Relaxed structures: Au(111) on Mo2C(101) (ζ-Fe2N structure)

The metal film is strained to fit the substrate, and the learned potential PET-MAD placed it. DFT then relaxed the substrate's upper half and the film's two nearest planes, with the rest of the film rigid.

The strained film alone (48 Au atoms), relaxed in r2SCAN+rVV10:
48
Lattice="0 6.0399 0 -14.0395 0 0 0 0 29.6923" pbc="T T F"
Au -12.628 0.765 16.816
Au -7.928 0.768 16.816
Au -3.258 0.765 16.806
Au -10.285 2.279 16.824
Au -5.599 2.276 16.827
Au -0.923 2.279 16.813
Au -12.621 3.791 16.815
Au -7.944 3.789 16.83
Au -3.262 3.788 16.799
Au -10.28 5.313 16.814
Au -5.603 5.29 16.819
Au -0.932 5.298 16.811
Au -10.926 0.769 19.26
Au -6.243 0.767 19.255
Au -1.562 0.768 19.256
Au -13.265 2.279 19.254
Au -8.585 2.276 19.268
Au -3.901 2.276 19.261
Au -10.923 3.786 19.253
Au -6.242 3.785 19.257
Au -1.565 3.788 19.255
Au -13.264 5.296 19.258
Au -8.586 5.298 19.272
Au -3.901 5.3 19.265
Au -13.884 0.768 21.659
Au -9.205 0.768 21.659
Au -4.525 0.768 21.659
Au -11.545 2.278 21.659
Au -6.865 2.278 21.659
Au -2.185 2.278 21.659
Au -13.884 3.788 21.659
Au -9.205 3.788 21.659
Au -4.525 3.788 21.659
Au -11.545 5.298 21.659
Au -6.865 5.298 21.659
Au -2.185 5.298 21.659
Au -12.325 0.768 24.027
Au -7.645 0.768 24.027
Au -2.965 0.768 24.027
Au -9.985 2.278 24.027
Au -5.305 2.278 24.027
Au -0.625 2.278 24.027
Au -12.325 3.788 24.027
Au -7.645 3.788 24.027
Au -2.965 3.788 24.027
Au -9.985 5.298 24.027
Au -5.305 5.298 24.027
Au -0.625 5.298 24.027

The substrate's slab alone (24 C and 48 Mo atoms), relaxed in r2SCAN+rVV10:
72
Lattice="0 6.0399 0 -14.0395 0 0 0 0 29.6923" pbc="T T F"
C -11.748 2.273 5.515
C -4.729 2.273 5.515
Mo -13.114 3.778 5.5
Mo -6.095 3.778 5.5
C -11.745 5.299 5.513
C -4.725 5.299 5.513
C -8.303 0.702 5.688
C -1.283 0.702 5.688
Mo -13.255 0.759 5.655
Mo -6.236 0.759 5.655
Mo -10.371 0.756 6.053
Mo -3.352 0.756 6.053
Mo -10.419 3.776 6.266
Mo -3.399 3.776 6.266
Mo -8.244 2.311 7.119
Mo -1.224 2.311 7.119
Mo -8.212 5.34 7.238
Mo -1.192 5.34 7.238
C -13.79 3.784 7.381
C -6.771 3.784 7.381
Mo -12.329 2.242 7.677
Mo -5.309 2.242 7.677
Mo -12.323 5.309 7.677
Mo -5.303 5.309 7.677
Mo -10.096 0.716 8.804
Mo -3.076 0.716 8.804
Mo -10.127 3.813 8.815
Mo -3.107 3.813 8.815
C -12.168 0.739 9.147
C -5.149 0.739 9.147
C -8.659 2.281 9.147
C -1.639 2.281 9.147
Mo -7.227 0.736 9.407
Mo -0.207 0.736 9.407
Mo -7.194 3.756 9.443
Mo -0.174 3.756 9.443
Mo -12.048 2.297 10.595
Mo -5.028 2.297 10.595
Mo -11.993 5.329 10.619
Mo -4.974 5.329 10.619
C -10.594 3.776 10.936
C -3.574 3.776 10.936
C -7.062 5.282 10.872
C -0.042 5.282 10.872
Mo -9.135 5.294 11.14
Mo -2.115 5.294 11.14
Mo -9.164 2.252 11.163
Mo -2.144 2.252 11.163
Mo -13.944 0.692 12.394
Mo -6.925 0.692 12.394
Mo -13.979 3.797 12.398
Mo -6.96 3.797 12.398
C -8.999 0.715 12.645
C -1.979 0.715 12.645
C -12.528 2.264 12.638
C -5.508 2.264 12.638
Mo -11.059 0.737 12.88
Mo -4.039 0.737 12.88
Mo -11.03 3.712 12.981
Mo -4.011 3.712 12.981
Mo -8.764 2.446 13.834
Mo -1.744 2.446 13.834
Mo -8.945 5.199 14.031
Mo -1.925 5.199 14.031
Mo -12.95 5.332 14.387
C -10.928 5.324 14.413
Mo -5.931 5.332 14.387
C -3.908 5.324 14.413
Mo -13.183 2.263 14.516
Mo -6.163 2.263 14.516
C -7.424 3.877 14.704
C -0.405 3.877 14.704

The strained film alone (48 Au atoms), relaxed in r2SCAN+rVV10:
48
Lattice="0 6.0399 0 -14.0395 0 0 0 0 29.6923" pbc="T T F"
Au -11.68 0.262 16.745
Au -7.001 0.262 16.745
Au -2.321 0.262 16.745
Au -14.02 1.772 16.745
Au -9.34 1.772 16.745
Au -4.661 1.772 16.745
Au -11.68 3.282 16.745
Au -7.001 3.282 16.745
Au -2.321 3.282 16.745
Au -14.02 4.792 16.745
Au -9.34 4.792 16.745
Au -4.661 4.792 16.745
Au -10.054 0.262 19.19
Au -5.374 0.262 19.19
Au -0.695 0.262 19.19
Au -12.394 1.772 19.19
Au -7.714 1.772 19.19
Au -3.034 1.772 19.19
Au -10.054 3.282 19.19
Au -5.374 3.282 19.19
Au -0.695 3.282 19.19
Au -12.394 4.792 19.19
Au -7.714 4.792 19.19
Au -3.034 4.792 19.19
Au -13.128 0.263 21.591
Au -8.448 0.263 21.591
Au -3.768 0.263 21.591
Au -10.788 1.773 21.591
Au -6.108 1.773 21.591
Au -1.428 1.773 21.591
Au -13.128 3.284 21.591
Au -8.448 3.284 21.591
Au -3.768 3.284 21.591
Au -10.788 4.793 21.591
Au -6.108 4.793 21.591
Au -1.428 4.793 21.591
Au -11.568 0.263 23.959
Au -6.888 0.263 23.959
Au -2.208 0.263 23.959
Au -13.908 1.773 23.959
Au -9.228 1.773 23.959
Au -4.548 1.773 23.959
Au -11.568 3.284 23.959
Au -6.888 3.284 23.959
Au -2.208 3.284 23.959
Au -13.908 4.793 23.959
Au -9.228 4.793 23.959
Au -4.548 4.793 23.959
